Relaxed structures from a DFT study of randomly placed Al atoms on Ta sites in Ta (Im-3m); 6.0 per 100 lattice sites

They can include metastable forms, forms that only their symmetry keeps from distorting, and reference structures, such as a clean host or a free molecule. Many lattices were held, and may come from another functional. Learned potentials proposed many of the starting structures, and made any amorphous part.

A periodic cell (12 Al and 188 Ta atoms), relaxed in PBEsol with the lattice free:
200
Lattice="-3.2628 -6.5345 -13.0753 3.262 -13.0731 6.5398 -14.6748 -1.6346 4.9018" pbc="T T T"
Ta -4.892 -8.202 -11.434
Ta -6.57 -9.772 -9.771
Ta -3.238 -9.77 -9.778
Ta -6.497 -6.558 -9.787
Ta -3.282 -6.529 -9.802
Ta -1.602 -14.702 -8.158
Ta -4.892 -11.46 -8.2
Ta -1.631 -11.456 -8.18
Ta -8.151 -11.449 -8.153
Ta -14.687 -8.184 -8.183
Ta -11.42 -8.173 -8.162
Ta -8.156 -8.163 -8.158
Ta -4.89 -4.888 -8.166
Ta -4.884 -8.185 -8.146
Ta -3.253 -16.324 -6.553
Ta -9.772 -6.554 -6.569
Ta -6.524 -16.353 -6.535
Ta -13.009 -13.078 -6.535
Ta -9.83 -13.057 -6.529
Ta -6.517 -13.064 -6.52
Ta -3.261 -13.091 -6.53
Ta -16.327 -9.809 -6.524
Ta -13.026 -9.774 -6.518
Ta -9.8 -9.812 -6.533
Ta -6.529 -9.819 -6.528
Ta -3.255 -9.823 -6.547
Ta -13.067 -6.557 -6.534
Ta -6.542 -6.515 -6.538
Ta -3.259 -6.533 -6.536
Ta -8.152 -17.987 -4.91
Al -4.882 -17.991 -4.903
Ta -1.661 -17.972 -4.915
Ta -14.681 -14.715 -4.913
Ta -11.411 -14.735 -4.9
Ta -8.158 -14.712 -4.931
Ta -4.894 -14.734 -4.908
Ta -1.632 -14.709 -4.891
Ta -14.689 -11.45 -4.939
Ta -11.427 -11.439 -4.885
Ta -8.154 -11.441 -4.889
Ta -4.89 -11.419 -4.889
Ta -1.631 -11.449 -4.889
Ta -14.679 -8.177 -4.896
Ta -8.165 -8.174 -4.866
Ta -4.911 -8.185 -4.909
Ta -1.64 -8.178 -4.909
Ta -11.39 -8.145 -4.85
Ta -8.189 -4.913 -4.875
Ta -4.889 -4.893 -4.916
Ta -1.624 -4.898 -4.88
Ta -9.774 -19.617 -3.258
Ta -13.054 -16.359 -3.266
Ta -3.264 -16.356 -3.259
Ta -0.013 -16.36 -3.282
Ta -9.771 -16.343 -3.264
Ta -13.069 -13.083 -3.292
Ta -9.782 -13.087 -3.293
Ta -6.498 -13.108 -3.288
Ta -3.268 -13.052 -3.27
Ta 0 -13.057 -3.265
Ta -16.294 -9.799 -3.27
Ta -13.047 -9.799 -3.283
Ta -6.529 -9.806 -3.251
Ta -3.265 -9.798 -3.265
Ta -3.298 -6.569 -3.308
Ta -16.294 -6.53 -3.272
Ta -6.527 -6.526 -3.264
Ta -6.52 -3.253 -3.285
Ta -3.296 -3.244 -3.332
Ta -6.543 -19.619 -3.238
Ta -6.537 -16.338 -3.243
Ta -9.787 -9.808 -3.229
Ta -9.765 -6.55 -3.216
Ta -13.059 -6.542 -3.245
Al -1.632 -4.902 -1.791
Ta -11.45 -11.483 -1.659
Ta -8.112 -11.485 -1.677
Ta -4.876 -4.896 -1.653
Ta -11.445 -4.841 -1.7
Ta -1.631 -1.66 -1.661
Ta -14.689 -17.992 -1.624
Ta -11.42 -17.97 -1.648
Ta -8.161 -17.981 -1.613
Ta -4.896 -17.978 -1.646
Ta -14.665 -14.711 -1.614
Ta -11.426 -14.703 -1.642
Ta -8.177 -14.705 -1.618
Ta -4.856 -14.699 -1.637
Al -1.634 -14.72 -1.634
Ta -14.67 -11.438 -1.623
Ta -4.887 -11.43 -1.62
Ta -1.633 -11.42 -1.62
Ta -14.655 -8.173 -1.612
Ta -11.372 -8.164 -1.601
Ta -8.163 -8.163 -1.575
Ta -4.911 -8.165 -1.643
Ta -1.629 -8.139 -1.641
Ta -14.679 -4.9 -1.627
Ta -8.118 -4.867 -1.65
Ta -13.023 -19.632 0.005
Ta -9.805 -16.353 -0.002
Ta -3.287 -16.357 0.011
Ta 0.014 -16.35 0.029
Ta -13.038 -16.345 0.017
Ta -6.506 -16.328 -0.031
Ta -13.048 -13.077 0.015
Ta -9.777 -13.06 -0.005
Ta -6.517 -13.087 0.001
Ta -3.269 -13.064 0.005
Al 0.041 -13.041 0.032
Al -9.778 -9.936 -0.014
Ta -12.998 -9.822 -0.002
Ta -6.548 -9.809 0.014
Ta -3.241 -9.765 0.009
Ta 0.014 -9.79 0.033
Ta -12.987 -6.511 -0.01
Ta -6.501 -6.515 0.01
Ta -3.225 -6.487 -0.015
Ta -0.05 -6.465 -0.005
Al -9.817 -6.387 -0.005
Ta -9.791 -3.304 -0.001
Ta -6.467 -3.255 -0.005
Ta -3.239 -3.295 -0.01
Ta -0.059 -3.298 -0.001
Ta -0.011 -0.038 0.005
Ta -11.411 -17.985 1.633
Al -8.138 -17.986 1.649
Ta -11.428 -14.701 1.641
Ta -8.152 -14.706 1.638
Ta -4.879 -14.692 1.629
Ta -1.645 -14.685 1.627
Ta 1.633 -14.716 1.637
Ta -14.661 -11.431 1.636
Ta -4.886 -11.413 1.635
Ta -1.66 -11.438 1.593
Ta -14.612 -8.2 1.576
Ta -11.389 -8.164 1.6
Ta -8.175 -8.164 1.584
Ta -4.908 -8.166 1.641
Ta -1.649 -8.137 1.622
Ta -14.619 -4.864 1.609
Ta -8.13 -4.863 1.637
Ta -4.867 -4.908 1.64
Ta -8.146 -1.637 1.615
Ta -4.887 -1.618 1.636
Ta -11.423 -11.458 1.678
Ta -8.141 -11.48 1.675
Ta -11.442 -4.855 1.7
Al -1.639 -4.899 1.773
Ta -13.064 -16.369 3.243
Ta 0.006 -13.034 3.23
Ta -6.543 -9.811 3.241
Ta -13.062 -6.537 3.236
Ta -9.741 -6.539 3.238
Ta -9.824 -16.311 3.268
Ta -6.5 -16.316 3.265
Ta -13.062 -13.063 3.27
Ta -9.79 -13.096 3.294
Ta -6.508 -13.078 3.275
Ta -3.254 -13.043 3.268
Ta -13.047 -9.784 3.274
Ta -9.774 -9.789 3.254
Ta -3.242 -9.792 3.265
Al -0.016 -9.797 3.253
Ta -3.295 -6.557 3.289
Ta 0.004 -6.601 3.304
Ta -6.534 -6.512 3.256
Ta -9.754 -3.252 3.276
Ta -6.507 -3.256 3.278
Ta -13.061 -3.244 3.28
Ta -11.453 -14.723 4.885
Ta -8.125 -14.723 4.907
Ta -4.893 -14.718 4.905
Ta -1.616 -14.682 4.885
Ta -1.63 -11.454 4.916
Ta 1.624 -11.454 4.891
Ta -11.405 -11.417 4.871
Ta -8.148 -11.433 4.887
Ta -4.891 -11.419 4.899
Ta -8.143 -8.178 4.871
Al -4.914 -8.182 4.92
Ta -1.651 -8.17 4.922
Ta -11.437 -8.135 4.863
Al -11.409 -4.925 4.907
Ta -8.167 -4.9 4.891
Ta -9.788 -16.311 6.524
Al -9.81 -13.082 6.532
Ta -3.269 -13.087 6.524
Ta 0.029 -13.117 6.536
Ta -12.973 -13.036 6.548
Ta -6.518 -13.047 6.533
Ta -13.037 -9.785 6.512
Ta -9.779 -9.802 6.537
Ta -6.539 -9.829 6.546
Ta -13.092 -6.567 6.56
Ta -11.429 -14.725 8.182
Ta -8.126 -14.719 8.177
Ta -8.145 -11.453 8.182
Ta -11.413 -11.407 8.194
Ta -9.79 -13.088 9.794

A periodic cell (12 Al and 188 Ta atoms), relaxed in PBEsol with the lattice free:
200
Lattice="0.0011 -6.5184 -13.0828 -13.0731 -6.5205 3.2727 -6.5442 13.0547 -6.5495" pbc="T T T"
Ta -8.191 4.885 -18
Ta -9.847 0.025 -16.356
Ta -13.107 3.266 -16.356
Ta -6.554 3.277 -16.375
Ta -16.318 -0.004 -16.346
Ta -9.797 3.258 -16.331
Ta -6.544 6.546 -16.349
Al -13.054 0.006 -16.23
Ta -17.976 1.643 -14.775
Ta -11.449 4.913 -14.757
Ta -14.735 -1.655 -14.679
Ta -11.402 -1.663 -14.685
Ta -8.186 -1.65 -14.73
Ta -4.914 -1.655 -14.712
Ta -17.965 -1.617 -14.739
Ta -8.165 1.626 -14.725
Ta -14.741 1.658 -14.69
Ta -11.415 1.676 -14.693
Ta -4.911 1.655 -14.73
Ta -8.185 4.906 -14.741
Ta -13.088 -6.5 -13.073
Ta -3.234 -6.506 -13.081
Ta -0.018 -6.516 -13.071
Ta -16.368 -3.262 -13.079
Ta -13.083 -3.269 -13.069
Ta -9.79 -3.29 -13.067
Ta -6.531 -3.267 -13.075
Ta -3.27 -3.267 -13.058
Ta -16.358 0.019 -13.082
Ta -13.066 0.012 -13.119
Ta -9.792 0.01 -13.08
Ta -6.54 0.005 -13.102
Ta -3.284 -0.013 -13.092
Ta -16.365 3.284 -13.083
Ta -13.071 3.283 -13.099
Ta -9.803 3.301 -13.086
Ta -6.539 3.282 -13.073
Ta -9.8 6.536 -13.096
Ta -6.536 6.506 -13.096
Ta -14.718 -8.16 -11.452
Ta -11.436 -8.181 -11.501
Ta -8.168 -8.202 -11.451
Ta -11.433 -4.893 -11.462
Ta -4.895 -4.901 -11.458
Ta -1.626 -4.892 -11.452
Ta -17.981 -1.612 -11.458
Ta -14.697 -1.622 -11.464
Ta -4.908 -1.633 -11.459
Ta -14.704 1.637 -11.463
Ta -11.443 1.64 -11.463
Ta -8.174 1.637 -11.46
Ta -4.909 1.624 -11.454
Ta -14.703 4.92 -11.46
Ta -8.175 4.921 -11.45
Ta -8.148 8.181 -11.477
Al -4.891 -8.157 -11.449
Ta -14.737 -4.882 -11.429
Ta -8.169 -4.88 -11.444
Ta -11.444 -1.624 -11.449
Ta -8.17 -1.633 -11.444
Ta -1.635 -1.617 -11.433
Ta -17.979 1.641 -11.417
Ta -11.439 4.922 -11.426
Ta -4.906 4.938 -11.414
Ta -16.333 3.272 -9.856
Ta -13.101 -9.775 -9.838
Ta -9.776 -9.76 -9.803
Ta -13.071 -6.533 -9.833
Ta -9.804 -6.541 -9.833
Ta -6.541 -6.493 -9.829
Ta -3.267 -6.487 -9.828
Ta -13.073 -3.255 -9.809
Ta -6.54 -3.271 -9.824
Ta -3.257 -3.274 -9.831
Ta -16.354 -3.233 -9.796
Ta -9.826 -3.247 -9.8
Ta -16.336 -0.004 -9.803
Ta -13.079 0.014 -9.794
Ta -9.802 0.004 -9.828
Ta -6.536 0.013 -9.806
Ta -3.278 0.01 -9.809
Ta -9.789 3.249 -9.826
Ta -13.081 3.262 -9.822
Ta -6.548 3.275 -9.828
Ta -13.076 6.547 -9.791
Ta -6.587 6.533 -9.807
Ta -9.785 6.563 -9.823
Ta -6.571 9.846 -9.784
Ta -11.437 -8.147 -8.18
Ta -8.164 -8.146 -8.186
Ta -14.7 -4.894 -8.19
Ta -11.448 -4.892 -8.18
Ta -8.19 -4.879 -8.189
Ta -4.901 -4.886 -8.165
Ta -1.619 -4.88 -8.16
Ta -14.711 -1.616 -8.173
Ta -11.44 -1.619 -8.172
Ta -8.167 -1.624 -8.164
Ta -4.907 -1.643 -8.168
Ta -1.649 -1.624 -8.178
Ta -11.425 1.639 -8.164
Ta -8.175 1.636 -8.161
Ta -4.912 1.648 -8.182
Al -18.001 1.658 -8.155
Ta -14.705 1.664 -8.189
Ta -17.957 4.885 -8.168
Ta -14.748 4.877 -8.221
Ta -11.421 4.88 -8.226
Ta -8.181 4.898 -8.168
Al -4.899 4.92 -8.189
Ta -11.425 8.192 -8.213
Ta -8.159 8.163 -8.19
Ta -4.919 8.153 -8.213
Al -13.07 6.529 -6.67
Ta -6.546 -6.527 -6.564
Ta -16.344 -3.245 -6.56
Ta -13.091 3.307 -6.562
Ta -9.797 3.273 -6.55
Ta -16.336 6.538 -6.579
Ta -9.835 6.537 -6.555
Ta -9.828 9.795 -6.581
Ta -6.54 9.791 -6.562
Ta -13.061 -9.788 -6.549
Ta -13.073 -6.522 -6.55
Ta -9.805 -6.517 -6.543
Ta -13.099 -3.26 -6.538
Ta -9.81 -3.261 -6.536
Ta -6.528 -3.256 -6.547
Ta -3.271 -3.28 -6.525
Ta -16.29 0.03 -6.547
Ta -13.09 0.002 -6.525
Ta -9.817 0.004 -6.503
Ta -6.539 0.023 -6.543
Ta -3.281 0.015 -6.539
Ta -16.329 3.292 -6.519
Ta -6.54 3.257 -6.516
Ta -3.277 3.259 -6.527
Ta -6.538 6.547 -6.533
Ta -1.618 -1.649 -4.974
Ta -11.437 -8.14 -4.897
Ta -14.725 -4.899 -4.905
Ta -11.443 -4.885 -4.899
Ta -8.153 -4.885 -4.909
Ta -4.928 -4.903 -4.905
Ta -8.17 -1.655 -4.896
Ta -14.72 -1.63 -4.899
Ta -11.455 -1.628 -4.91
Ta -4.918 -1.597 -4.905
Ta -8.166 1.642 -4.897
Ta -4.902 1.603 -4.865
Ta -1.643 1.622 -4.907
Ta -14.699 1.682 -4.916
Ta -11.476 1.668 -4.902
Ta -17.95 4.944 -4.906
Ta -11.471 4.894 -4.907
Ta -8.22 4.91 -4.914
Ta -4.918 4.896 -4.925
Ta -14.681 4.965 -4.904
Ta -14.65 8.139 -4.899
Ta -11.443 8.14 -4.928
Ta -8.225 8.161 -4.917
Ta -4.914 8.166 -4.904
Ta -13.076 -9.755 -3.284
Ta -13.05 -6.503 -3.252
Ta -9.816 -6.517 -3.255
Ta -13.104 -3.263 -3.296
Ta -9.827 -3.245 -3.285
Ta -6.517 -3.235 -3.257
Al -3.242 -3.222 -3.28
Ta -3.225 -0.064 -3.273
Ta -16.326 0.032 -3.267
Ta -13.095 0.002 -3.285
Al -9.808 0.002 -3.273
Ta -16.342 3.265 -3.28
Ta -13.078 3.284 -3.262
Ta -9.82 3.259 -3.275
Ta -6.559 3.26 -3.285
Ta -3.244 3.305 -3.315
Ta -6.537 6.512 -3.296
Ta -3.274 6.51 -3.29
Ta -6.571 -0.003 -3.243
Ta -8.201 -4.848 -1.674
Ta -8.133 -1.657 -1.655
Al -4.866 1.632 -1.676
Ta -11.429 -4.828 -1.625
Al -11.502 -1.678 -1.586
Ta -14.685 -1.625 -1.648
Ta -4.905 -1.606 -1.619
Ta -1.634 -1.599 -1.578
Ta -11.455 1.633 -1.626
Ta -1.669 1.62 -1.635
Ta -14.698 1.651 -1.631
Ta -8.209 1.668 -1.629
Al -13.094 -6.544 -0.03
Ta -13.15 -3.302 0.046
Ta -9.751 -3.259 -0.017
Ta -6.542 -3.274 -0.012
Ta -9.785 -0.022 -0.016
Al -6.581 0.022 -0.013
Al -11.405 -4.888 1.644

A periodic cell (12 Al and 188 Ta atoms), relaxed in PBEsol with the lattice free:
200
Lattice="0.0027 -6.5496 13.0917 -0.0053 -13.0909 -6.5416 16.2626 0.0041 0.0053" pbc="T T T"
Ta 0.004 -13.073 -6.523
Ta 9.734 -13.087 -6.512
Ta 8.084 -11.455 -4.942
Ta 11.379 -11.464 -4.902
Ta 1.645 -11.445 -4.91
Al 4.9 -11.422 -4.942
Ta 14.623 -11.429 -4.907
Ta 0.01 -13.094 -3.28
Ta 3.258 -13.082 -3.267
Ta 6.506 -13.083 -3.266
Ta 9.714 -13.083 -3.29
Ta 13.012 -13.077 -3.262
Ta 3.22 -9.8 -3.268
Ta 6.522 -9.791 -3.273
Ta 9.761 -9.808 -3.296
Ta 13.04 -6.568 -3.277
Ta 0.014 -9.837 -3.218
Ta 12.993 -9.845 -3.204
Al -0.001 -6.539 -3.241
Ta 1.64 -14.764 -1.651
Ta 11.352 -14.757 -1.685
Ta 14.634 -14.755 -1.656
Ta 8.119 -4.957 -1.664
Ta 14.609 -4.875 -1.659
Ta 4.883 -14.733 -1.623
Ta 8.124 -14.742 -1.626
Ta 1.64 -11.459 -1.641
Ta 11.355 -11.475 -1.636
Ta 14.635 -11.473 -1.606
Ta 4.884 -11.441 -1.632
Ta 8.124 -11.436 -1.607
Ta 1.619 -8.188 -1.615
Ta 4.86 -8.186 -1.617
Ta 8.15 -8.164 -1.618
Ta 11.397 -8.178 -1.621
Ta 14.626 -8.186 -1.638
Ta 1.665 -4.872 -1.62
Ta 4.885 -4.921 -1.626
Ta 11.392 -4.896 -1.649
Ta 0.059 -13.159 -0.07
Ta 12.946 -13.164 -0.051
Ta 0.021 -6.502 -0.061
Ta 12.997 -6.51 -0.059
Ta -0.003 -16.359 0.014
Ta 3.26 -16.366 0.013
Ta 6.505 -16.358 0.03
Ta 9.737 -16.37 0.036
Ta 13.01 -16.366 0.022
Ta 3.235 -13.09 -0.009
Ta 6.494 -13.084 0.003
Ta 9.765 -13.097 0.005
Ta 3.223 -9.83 0.016
Ta 6.51 -9.833 0.002
Ta 9.789 -9.822 0.018
Ta 13.026 -9.81 0.01
Ta 16.218 -9.811 -0.014
Ta 6.504 -6.556 -0.002
Ta 3.233 -6.549 0.011
Ta 9.775 -6.537 -0.004
Ta -0.002 -3.265 -0.005
Ta 3.271 -3.255 0.02
Ta 6.539 -3.267 -0.013
Al 9.729 -3.301 0.02
Ta 12.987 -3.269 0.016
Ta 6.515 -0.051 -0.001
Al 14.647 -11.594 1.492
Ta 1.631 -14.739 1.649
Ta 4.865 -14.69 1.647
Ta 8.114 -14.693 1.649
Ta 11.389 -14.726 1.642
Ta 14.637 -14.702 1.619
Ta 1.579 -11.459 1.635
Ta 8.142 -11.452 1.646
Ta 11.424 -11.46 1.622
Ta 1.567 -8.197 1.595
Ta 4.887 -8.204 1.588
Ta 8.128 -8.176 1.636
Ta 11.421 -8.169 1.63
Al 14.651 -8.044 1.619
Ta 14.647 -4.955 1.642
Ta 1.619 -4.897 1.608
Ta 4.916 -4.935 1.633
Ta 4.89 -1.653 1.647
Ta 1.636 -1.642 1.634
Ta 14.628 -1.635 1.639
Ta 4.846 -11.446 1.664
Ta 8.095 -4.968 1.672
Ta 11.404 -4.937 1.657
Ta 8.11 -1.635 1.651
Ta 11.394 -1.641 1.664
Ta 9.756 -16.336 3.228
Ta 13.076 -9.853 3.185
Ta 16.193 -9.844 3.19
Ta 3.268 -16.355 3.302
Ta 6.5 -16.348 3.279
Ta 13.005 -16.341 3.283
Ta 16.237 -16.334 3.294
Ta 3.193 -13.083 3.3
Ta 6.515 -13.064 3.296
Ta 9.798 -13.062 3.274
Ta 13.048 -13.084 3.256
Ta 16.224 -13.115 3.293
Ta 3.198 -9.799 3.273
Al 6.485 -9.809 3.306
Ta 9.821 -9.833 3.28
Al 3.246 -6.58 3.255
Ta 6.46 -6.611 3.289
Ta 9.783 -6.577 3.281
Ta 0.046 -6.539 3.318
Ta 12.989 -6.55 3.321
Ta 0.011 -3.3 3.258
Ta 3.264 -3.286 3.269
Ta 6.494 -3.267 3.275
Ta 9.743 -3.294 3.258
Ta 13.023 -3.304 3.266
Ta 1.617 -17.999 4.905
Al 8.133 -17.979 4.928
Ta 11.312 -17.987 4.91
Ta 14.632 -18.002 4.918
Ta 1.595 -14.712 4.936
Ta 4.857 -14.689 4.911
Ta 8.192 -14.703 4.9
Ta 4.835 -11.465 4.93
Ta 8.172 -11.456 4.92
Ta 11.481 -11.48 4.913
Al 14.627 -11.454 4.907
Ta 1.539 -11.447 4.925
Ta 1.605 -8.211 4.904
Ta 8.157 -8.185 4.93
Ta 11.395 -8.183 4.896
Ta 14.654 -8.208 4.88
Ta 1.632 -4.9 4.933
Ta 4.893 -4.925 4.922
Ta 8.113 -4.938 4.88
Ta 11.374 -4.911 4.923
Ta 14.654 -4.91 4.922
Ta 4.926 -17.978 4.952
Al 11.434 -14.67 4.951
Ta 14.577 -14.689 4.969
Ta 4.847 -8.197 4.975
Ta 0.024 -16.376 6.537
Ta 12.959 -16.432 6.51
Ta 3.24 -16.347 6.522
Ta 6.53 -16.275 6.536
Ta 6.52 -13.105 6.544
Ta 3.195 -9.824 6.538
Ta 6.512 -9.84 6.529
Ta 9.818 -9.838 6.522
Ta 13.019 -9.803 6.541
Ta 13.011 -6.58 6.546
Ta 16.259 -6.576 6.548
Ta 12.982 -19.61 6.559
Ta 9.757 -16.327 6.589
Ta 3.177 -13.097 6.568
Ta 9.807 -13.068 6.581
Ta 16.181 -13.072 6.633
Ta 16.229 -9.825 6.573
Ta 3.245 -6.544 6.559
Ta 6.516 -6.546 6.565
Ta 9.761 -6.544 6.569
Ta 13.098 -13.012 6.656
Al 14.597 -14.864 8.182
Ta 1.581 -14.739 8.186
Ta 4.86 -14.719 8.196
Ta 8.139 -14.711 8.183
Ta 11.46 -14.726 8.172
Ta 1.572 -11.444 8.19
Ta 4.871 -11.45 8.161
Ta 8.128 -11.442 8.177
Ta 11.435 -11.438 8.213
Ta 1.629 -8.175 8.195
Ta 4.87 -8.206 8.156
Ta 8.133 -8.202 8.179
Ta 11.387 -8.184 8.206
Ta 14.633 -8.196 8.217
Ta 1.627 -4.913 8.184
Ta 4.883 -4.904 8.175
Ta 8.125 -4.91 8.201
Ta 11.39 -4.913 8.185
Ta 14.639 -4.912 8.19
Al 14.643 -11.327 8.332
Ta 3.232 -13.105 9.801
Ta 6.507 -13.115 9.8
Ta 9.791 -13.102 9.793
Ta 3.248 -9.821 9.815
Ta 6.501 -9.823 9.825
Ta 9.76 -9.81 9.826
Ta 6.484 -6.537 9.81
Ta 9.762 -6.539 9.812
Ta 12.994 -6.522 9.826
Ta 16.26 -6.535 9.828
Ta 0.044 -9.772 9.882
Ta 12.976 -9.765 9.896
Ta 3.283 -6.531 9.855
Ta 8.122 -8.184 11.428
Ta 1.639 -8.175 11.474
Ta 4.906 -8.193 11.451
Ta 11.36 -8.157 11.479
Ta 14.619 -8.161 11.493
Ta 3.273 -6.559 13.069
